Relaxed structures: amorphous Si74Sr13Y13 oxide

A learned potential made each cell by melting and quenching, and DFT then relaxed it at 0 K.

A cell of the glass, with its volume free (O63Si26Sr5Y4), relaxed in r2SCAN+rVV10:
98
Lattice="11.2406 0 0 0 11.2406 0 0 0 11.2406" pbc="T T T"
Si 5.519 2.208 0.223
O 3.983 1.774 0.357
O 1.475 2.506 0.427
O 7.46 7.708 0.355
O 8.341 4.12 0.608
Si 6.738 4.144 0.832
O 9.978 6.973 0.775
Si 8.908 8.261 0.801
Si 2.819 2.449 1.317
O 1.146 9.39 1.367
O 9.736 1.994 1.566
O 6.214 2.734 1.646
O 6.086 5.338 1.642
O 10.682 4.584 1.749
Si 9.399 3.534 1.775
O 3.397 3.764 1.961
Si 10.672 6.17 2.035
Y 5.936 7.586 2.026
Sr 0.113 0.305 2.266
O 0.873 6.878 2.327
O 8.816 8.718 2.372
O 2.305 1.383 2.485
Si 1.246 8.442 2.63
O 5.586 9.623 2.733
O 8.591 3.864 3.148
O 4.299 6.442 3.321
O 2.719 8.535 3.277
O 4.591 0.831 3.369
Y 4.922 4.302 3.379
O 9.793 6.481 3.382
Si 8.639 7.613 3.608
O 7.188 0.251 3.718
O 7.172 7.062 3.657
O 0.189 9.129 3.691
Si 5.664 10.885 3.698
Si 3.087 1.148 3.926
Si 3.546 7.53 4.222
O 9.749 11.035 4.247
O 3.243 2.693 4.544
Si 8.108 3.6 4.67
Si 10.297 9.567 4.728
Si 8.348 0.518 4.796
O 6.504 3.715 4.819
O 2.236 0.234 4.887
O 9.094 8.502 4.898
O 8.621 2.066 5.033
O 4.685 8.241 5.104
O 2.487 6.986 5.344
O 5.311 10.683 5.299
O 1.024 4.227 5.401
Si 2.428 3.544 5.666
O 8.828 4.53 5.778
O 3.576 4.702 5.956
Si 5.059 9.364 6.167
O 10.938 9.677 6.201
O 8.082 11.036 6.222
Y 10.661 5.198 6.61
Si 3.061 6.127 6.583
O 2.362 2.63 7.043
O 6.43 9.057 6.978
Sr 1.749 10.943 7.249
O 4.345 6.756 7.31
O 3.91 9.588 7.314
O 10.451 7.238 7.394
Si 7.62 10.066 7.41
Si 10.405 8.826 7.529
O 11.127 3.131 7.75
Sr 6.785 3.679 7.675
O 1.848 5.978 7.654
O 8.815 9.094 7.874
O 5.531 1.774 8.241
Si 1.425 2.945 8.319
O 8.601 2.235 8.645
O 9.473 4.771 8.647
O 0.006 9.622 8.61
O 7.219 10.911 8.737
Si 9.825 3.212 8.859
O 6.307 5.905 8.863
Si 4.894 6.624 8.859
Si 4.007 9.437 8.999
Si 5.904 0.584 9.175
O 1.458 1.55 9.161
O 1.764 4.146 9.333
Si 2.053 5.77 9.322
Sr 8.449 6.832 9.352
O 4.937 8.167 9.414
O 2.508 9.433 9.474
O 4.723 10.779 9.491
O 3.654 5.89 9.638
O 1.117 6.752 10.125
O 10.587 2.662 10.214
Y 0.674 8.918 10.539
Sr 8.911 0.561 10.616
Si 0.616 1.686 10.591
O 6.375 1.033 10.729
O 5.939 3.633 10.704
O 0.135 0.242 11.032
O 9.556 9.323 11.041

A cell of the glass, with its volume free (O65Si26Sr4Y6), relaxed in r2SCAN+rVV10:
101
Lattice="11.2714 0 0 0 11.2714 0 0 0 11.2714" pbc="T T T"
O 9.248 0.442 0.089
Si 2.856 4.997 0.073
Si 4.461 2.49 0.317
O 5.943 1.865 0.359
O 1.462 4.275 0.522
Si 9.339 5.912 0.679
Y 8.151 2.334 0.921
O 10.641 2.674 1.192
Si 6.869 7.341 1.326
O 3.517 8.584 1.278
O 3.24 5.86 1.385
Si 0.24 3.962 1.632
O 1.105 10.008 1.603
O 3.518 11.125 1.648
O 10.526 5.35 1.65
O 8.076 6.284 1.706
Y 11.009 0.491 1.75
O 3.752 2.437 1.807
Si 3.908 7.175 1.998
O 7.314 8.774 1.988
Si 2.61 9.792 2.02
O 5.496 6.936 2.124
O 7.39 3.604 2.528
O 8.836 1.037 2.557
Si 3.167 1.152 2.618
O 1.607 1.309 2.91
O 0.688 3.86 3.168
O 5.77 10.171 3.397
O 3.174 7.093 3.452
Si 7.134 9.282 3.531
O 6.39 1.407 3.644
O 2.907 9.573 3.633
Si 6.449 3.054 3.724
Sr 2.919 4.61 3.705
Sr 9.054 5.156 3.802
Si 9.059 0.347 4
O 10.681 0.298 4.011
O 3.927 0.871 4.039
O 5.007 3.603 4.037
O 8.392 10.151 3.99
Si 5.431 0.252 4.278
O 7.09 8.05 4.565
Si 3.089 8.276 4.583
Y 0.449 2.077 4.893
O 9.921 3.345 5.11
O 7.324 3.441 5.097
O 8.507 1.103 5.336
O 4.395 8.006 5.509
O 1.797 8.199 5.536
Si 8.61 2.667 5.736
O 2.108 3.245 5.832
O 3.743 5.401 5.794
O 8.817 6.554 5.835
O 5.642 11.191 5.808
O 0.851 5.669 5.891
Si 7.396 7.329 6.018
O 6.221 6.198 6.167
Si 4.651 6.58 6.327
Sr 4.534 2.85 6.402
Si 1.613 4.519 6.7
O 11.142 1.641 7.044
O 9.069 10.233 6.985
Si 1.752 8.717 7.07
Y 10.448 6.175 7.225
O 0.471 9.646 7.217
O 8.486 2.878 7.325
O 7.206 8.263 7.327
O 3.086 9.597 7.285
Y 6.961 10.583 7.416
O 0.313 4.1 7.716
O 6.146 1.715 7.793
O 4.305 6.835 7.946
Si 10.248 9.64 7.855
O 3.376 0.994 7.956
O 2.62 4.824 7.973
O 1.728 7.397 8.077
O 9.983 8.055 8.207
Si 0.014 2.582 8.311
Si 7.508 2.155 8.417
Si 3.663 10.64 8.352
Si 2.891 6.313 8.555
O 8.94 5.445 8.717
O 5.145 10.303 8.836
O 8.215 0.788 8.935
O 1.221 2.032 9.306
O 10.347 10.471 9.283
Si 2.546 1.149 9.407
O 10.127 3.013 9.408
Y 8.105 7.654 9.415
O 7.56 3.23 9.645
Si 8.95 4.12 9.607
O 2.561 10.775 9.612
O 7.841 9.821 9.929
Si 8.973 10.999 9.957
O 2.782 6.102 10.156
O 3.518 1.647 10.575
O 9.561 7.1 10.962
O 4.142 4.028 11.096
O 6.568 7.559 11.052
O 8.878 4.51 11.205
Sr 5.643 10.225 11.234

A cell of the glass, with its volume free (O65Si27Sr5Y4), relaxed in r2SCAN+rVV10:
101
Lattice="11.3517 0 0 0 11.3517 0 0 0 11.3517" pbc="T T T"
O 7.624 2.654 0.262
Si 3.411 1.552 0.533
O 4.981 1.981 0.573
O 10.609 10.134 0.573
O 7.44 9.751 0.762
O 4.213 9.326 0.893
Si 6.391 2.472 1.262
O 3.191 6.901 1.276
Si 0.533 4.704 1.424
O 10.4 4 1.5
O 10.126 1.159 1.685
O 2.741 1.482 2.003
O 6.099 3.927 1.964
Si 3.588 8.266 1.975
Si 10.336 10.959 1.998
Sr 8.952 6.065 2.064
O 0.271 6.167 2.168
O 1.64 3.868 2.27
Si 7.687 9.476 2.373
O 6.814 1.437 2.451
O 7.823 7.941 2.698
O 2.316 8.989 2.67
O 9.053 10.297 2.716
O 0.242 10.583 2.93
Si 2.052 2.516 3.089
O 4.78 8.153 3.075
O 6.511 10.284 3.167
Si 6.284 4.459 3.492
Si 1.091 9.403 3.631
Si 6.48 0.447 3.695
O 5.187 5.643 3.676
O 7.808 4.864 3.796
Si 0.297 6.461 3.782
O 0.77 2 3.878
O 0.172 8.075 3.918
Sr 10.041 3.194 4.099
O 3.246 2.803 4.183
O 5.046 0.876 4.333
O 10.339 5.717 4.348
Si 4.984 7.11 4.262
O 1.658 5.839 4.396
O 5.875 3.315 4.545
O 7.663 0.65 4.808
Si 4.626 2.362 4.875
O 1.602 9.981 5.031
O 3.627 7.352 5.202
O 6.23 7.371 5.284
Si 2.602 6.103 5.687
Sr 8.521 6.3 5.845
Sr 0.798 0.855 5.941
O 5.463 9.855 5.923
Si 8.364 0.767 6.241
Y 3.316 9.575 6.244
O 3.479 4.96 6.271
O 9.779 11.334 6.298
Si 6.266 8.593 6.41
O 4.639 2.417 6.511
O 8.438 2.371 6.521
O 3.062 0.35 6.616
O 11.132 3.011 6.606
O 1.629 6.854 6.772
O 7.823 8.595 6.796
O 10.488 7.721 7.227
O 7.562 0.081 7.525
Si 3.892 1.361 7.505
O 7.474 4.678 7.473
Y 9.487 9.58 7.597
Si 0.337 6.781 7.731
O 5.377 7.969 7.67
Si 8.091 3.269 7.868
Si 10.995 3.665 8.04
Sr 4.966 4.87 8.013
O 11.132 5.298 7.976
O 2.112 9.441 7.988
O 5.058 0.668 8.389
O 2.92 2.179 8.477
Si 6.621 0.762 8.703
O 9.492 3.394 8.746
O 7.058 2.333 8.756
O 0.632 3.114 9.221
O 0.909 7.392 9.193
Si 1.314 9.006 9.247
Si 5.241 8.158 9.291
O 11.282 9.875 9.316
O 2.952 4.607 9.399
Si 2.236 3.188 9.555
O 4.437 9.543 9.628
O 4.539 6.825 9.779
O 6.728 8.472 9.889
O 8.931 9.694 9.892
O 6.853 11.228 10.033
O 10.058 0.726 10.081
Si 10.266 10.56 10.425
Si 7.405 9.789 10.539
Y 2.535 6.345 10.697
O 2.125 9.083 10.663
Si 3.54 9.922 10.924
O 2.501 2.57 11.026
O 3.281 0.134 11.086
Y 9.709 2.449 11.349
O 0.95 5.024 11.283

A cell of the glass, with its volume free (O65Si27Sr5Y4), relaxed in r2SCAN+rVV10:
101
Lattice="11.2792 0 0 0 11.2792 0 0 0 11.2792" pbc="T T T"
O 9.037 0.162 0.004
Si 9.736 1.552 0.386
O 9.666 8.902 0.4
O 2.681 7.835 0.483
O 5.595 8.19 0.608
Si 2.331 9.406 0.683
O 1.283 5.749 0.766
O 8.608 2.582 0.922
Si 11.034 5.316 1.003
O 3.839 10.082 0.98
Si 8.957 7.605 1.068
O 1.811 2.499 1.245
O 4.886 4.61 1.446
O 10.047 6.494 1.493
O 10.79 1.439 1.634
Si 5.194 9.398 1.617
O 6.252 10.614 1.692
O 6.292 2.465 1.847
O 1.417 9.764 1.924
O 11.072 4.076 2.038
Si 0.513 2.614 2.204
Si 7.843 2.297 2.329
O 8.212 8.151 2.424
Si 5.168 3.447 2.527
O 4.005 2.421 2.94
O 8.254 0.905 2.973
O 5.109 8.949 3.173
O 8.197 3.385 3.514
O 7.615 5.893 3.544
O 0.787 2.445 3.76
O 5.716 4.167 3.848
Si 7.952 7.419 3.848
Y 6.982 10.62 3.823
Y 1.744 10.039 4.047
O 3.297 0.232 4.201
Si 7.238 4.497 4.234
Si 4.28 1.451 4.304
O 2.771 5.805 4.253
O 5.818 1.044 4.593
O 3.244 8.503 4.645
O 9.119 10.195 4.648
Sr 9.974 1.292 4.684
O 6.804 8.22 4.666
O 9.214 7.519 4.839
Si 5.011 8.541 4.814
Y 2.02 3.97 4.945
O 0.227 8.694 4.918
Si 9.978 8.94 5.216
Si 3.108 6.977 5.281
O 3.885 2.674 5.376
O 0.711 0.027 5.56
O 4.793 7.052 5.621
O 7.314 4.542 5.828
O 5.335 9.77 5.834
O 0.289 4.684 6.007
O 9.442 3.272 6.51
O 2.32 6.966 6.654
O 0.556 2.17 6.942
O 9.73 8.961 6.895
Si 0.511 0.521 7.049
Si 3.893 2.904 7.03
Si 10.995 3.555 6.96
O 2.754 4.028 7.116
Si 8.384 4.451 7.066
Sr 7.329 7.748 7.151
O 10.164 0.293 7.344
O 8.945 5.906 7.361
Sr 0.112 6.793 7.516
O 7.643 10.464 7.537
O 3.87 1.412 7.557
Y 5.429 11.208 7.56
O 5.19 3.699 7.697
Si 9.222 10.305 7.744
Sr 3.848 6.111 8.23
O 1.444 11.171 8.208
O 7.691 3.773 8.363
O 10.875 4.132 8.462
Si 6.257 3.244 8.87
O 6.205 1.665 9.142
O 4.026 10.532 9.116
O 6.063 7.493 9.251
O 9.647 9.874 9.255
Si 2.494 10.938 9.444
O 1.648 6.68 9.487
Si 11.097 3.62 9.955
O 1.424 3.441 10.117
O 5.858 4.228 10.161
O 10.441 2.181 10.341
O 2.536 1.01 10.384
O 7.357 9.519 10.484
O 1.812 9.896 10.489
Si 6.641 8.005 10.645
O 3.624 5.621 10.702
Si 8.924 9.948 10.691
O 10.455 4.775 10.867
Si 2.33 2.459 11.008
O 3.87 2.97 11.033
Si 2.217 6.522 10.957
Sr 5.28 0.721 11.182
Si 4.599 4.428 11.153
O 7.857 7.067 11.277

A cell of the glass, with its volume free (O65Si26Sr4Y6), relaxed in r2SCAN+rVV10:
101
Lattice="11.2258 0 0 0 11.2258 0 0 0 11.2258" pbc="T T T"
Sr 10.31 0.285 0.066
O 3.817 8.527 0.083
O 6.538 0.167 0.223
Si 3.781 2.802 0.24
O 9.27 3.151 0.182
Sr 11.166 7.535 0.231
O 4.02 1.142 0.317
O 2.259 6.307 0.346
Si 5.27 0.485 1.163
O 3.453 3.537 1.59
Si 4.353 8.761 1.607
Si 9.794 3.136 1.741
O 0.126 3.342 1.721
O 0.762 10.882 1.691
Y 1.703 4.747 1.837
O 4.768 10.311 1.792
O 5.535 7.766 2.095
O 5.722 1.601 2.211
O 9.451 1.565 2.22
O 0.387 6.454 2.356
O 3.053 8.5 2.53
O 8.95 4.083 2.733
O 8 8.219 2.907
O 7.007 5.743 2.977
Si 1.212 0.213 3.084
O 2.132 1.557 3.145
Si 6.673 7.307 3.162
O 10.532 8.605 3.339
O 8.839 10.622 3.547
Si 9.585 0.832 3.663
Si 5.591 2.083 3.743
Si 7.765 4.51 3.746
Si 0.108 7.225 3.696
Si 9.047 9.044 3.804
O 6.709 3.271 3.982
Si 2.586 8.852 4.018
O 11.141 0.587 4.076
O 4.232 2.893 4.092
O 1.936 4.211 4.096
O 1.933 10.333 4.121
Si 2.629 2.739 4.155
O 1.529 7.681 4.438
O 5.773 0.872 4.733
O 6.323 7.615 4.71
O 8.992 1.742 4.852
O 10.712 6.346 4.874
O 3.807 8.726 5.05
O 8.172 4.866 5.267
O 8.99 8.672 5.42
O 2.31 2.092 5.658
O 5.207 5.478 5.791
Y 1.452 5.607 6.062
Si 5.999 6.821 6.084
Si 8.853 1.378 6.441
Y 6.294 3.737 6.405
Sr 0.801 0.225 6.518
O 9.379 11.038 6.54
Y 9.437 6.354 6.6
O 6.964 9.95 6.619
Si 3.807 8.623 6.676
Si 8.494 9.648 6.681
Y 5.513 0.272 6.788
O 10.831 4.565 6.855
O 7.405 1.757 6.953
O 4.608 2.389 6.965
Si 3.048 2.733 7.012
O 7.276 6.587 7.097
O 2.539 7.653 7.078
O 5.128 7.786 7.111
O 2.607 4.245 7.174
O 10.082 2.087 7.272
O 3.749 10.097 7.274
O 0.189 7.02 7.634
Si 10.441 3.52 7.995
O 9.019 8.843 7.995
O 0.994 9.667 7.958
O 2.344 1.727 8.136
Si 1.273 8.119 8.085
O 6.127 4.309 8.486
O 9.18 4.117 8.841
O 5.44 0.194 9.041
O 0.351 3.214 9.089
Y 6.274 6.573 9.148
Si 1.52 2.188 9.51
O 8.09 10.869 9.461
O 1.925 7.962 9.625
Si 8.534 9.244 9.564
Sr 3.046 10.596 9.631
O 4.258 6.542 9.694
O 7.162 2.108 9.782
Si 6.762 0.516 9.866
Si 6.409 3.541 9.868
O 7.318 8.261 9.904
O 1.031 0.793 10.07
O 2.527 3.017 10.448
Si 9.026 4.493 10.469
Si 3.097 7.181 10.548
O 7.378 4.717 10.564
O 9.79 9.265 10.553
O 5.106 3.402 10.773
O 9.872 5.743 10.852

A cell of the glass, with its volume free (O65Si27Sr5Y4), relaxed in r2SCAN+rVV10:
101
Lattice="11.1786 0 0 0 11.1786 0 0 0 11.1786" pbc="T T T"
O 1.003 1.136 0.367
O 11.139 7.156 0.491
O 7.752 10.193 0.535
O 3.381 2.699 0.565
Si 8.549 4.458 0.556
Si 4.826 7.04 0.729
Y 5.486 2.64 1.02
Y 9.701 8.824 0.967
Y 5.662 10.252 1.283
Si 8.9 1.779 1.496
O 9.365 3.364 1.508
O 6.214 7.42 1.483
O 3.544 6.953 1.627
Y 1.865 8.272 1.627
O 8.336 5.657 1.677
O 0.352 9.986 1.667
Si 0.531 0.407 1.755
O 3.423 10.049 1.892
O 5.42 4.561 1.975
O 10.213 1.004 2.121
O 7.431 1.601 2.11
Si 7.36 6.737 2.368
O 4.648 1.07 2.471
Si 3.298 0.209 2.801
O 1.77 0.792 2.766
O 8.33 8.02 2.784
O 1.836 4.428 3.09
O 0.44 7.299 3.233
Sr 10.789 4.88 3.261
O 6.661 10.093 3.298
Si 5.549 4.942 3.499
O 6.654 6.155 3.685
Si 7.847 9.194 3.869
O 9.212 10.027 4.144
O 2.388 8.605 4.24
O 6.318 3.69 4.251
O 4.208 5.313 4.279
Si 2.641 4.862 4.371
O 3.612 11.012 4.377
Sr 6.173 1.088 4.49
Si 1.138 7.525 4.688
O 9.314 1.325 5.019
O 8.897 3.862 5.139
O 1.873 6.107 5.128
Si 3.287 9.614 5.134
O 7.347 8.429 5.198
Si 9.814 10.984 5.312
O 0.089 3.098 5.427
O 0.243 10.984 5.372
O 2.695 3.615 5.475
O 4.706 8.951 5.497
Si 7.298 3.837 5.552
Si 9.745 2.654 5.911
O 0.332 8.05 5.934
Si 6.119 8.754 6.206
Si 1.47 3.017 6.308
O 7.07 5.249 6.29
O 7.006 2.512 6.359
O 2.505 10.054 6.48
O 9.148 10.589 6.738
Si 1.25 11.093 6.667
O 1.719 1.48 6.769
O 6.575 10.135 6.969
O 6.014 7.524 7.213
O 9.638 2.448 7.486
O 1.205 3.934 7.632
Si 6.61 6.082 7.563
Si 7.999 10.178 7.771
O 0.545 10.637 8.004
Sr 0.956 8.293 8.183
O 5.425 5.257 8.273
O 5.157 1.355 8.396
O 8.314 8.729 8.359
O 7.808 6.204 8.629
Sr 7.143 2.539 8.715
O 3.741 7.351 8.922
O 7.932 0.044 9.04
Si 1.668 4.312 9.121
O 4.218 10.039 9.102
Sr 10.902 1.228 9.232
O 3.216 4.682 9.192
O 10.196 7.09 9.153
Si 4.306 5.846 9.284
Si 8.595 7.454 9.302
Si 4.447 0.475 9.485
O 0.919 5.612 9.704
O 2.892 0.94 9.811
Si 3.675 8.735 9.886
O 1.33 3.027 10.037
Si 10.776 6.204 10.426
O 9.967 10.24 10.431
O 2.208 8.731 10.504
Si 8.55 10.973 10.57
O 9.731 4.999 10.74
O 4.979 5.921 10.748
O 5.326 0.584 10.9
Si 2.284 1.972 10.9
O 8.378 7.644 10.851
O 8.846 1.359 11.037
O 7.293 3.766 11.042
O 4.811 8.508 11.065
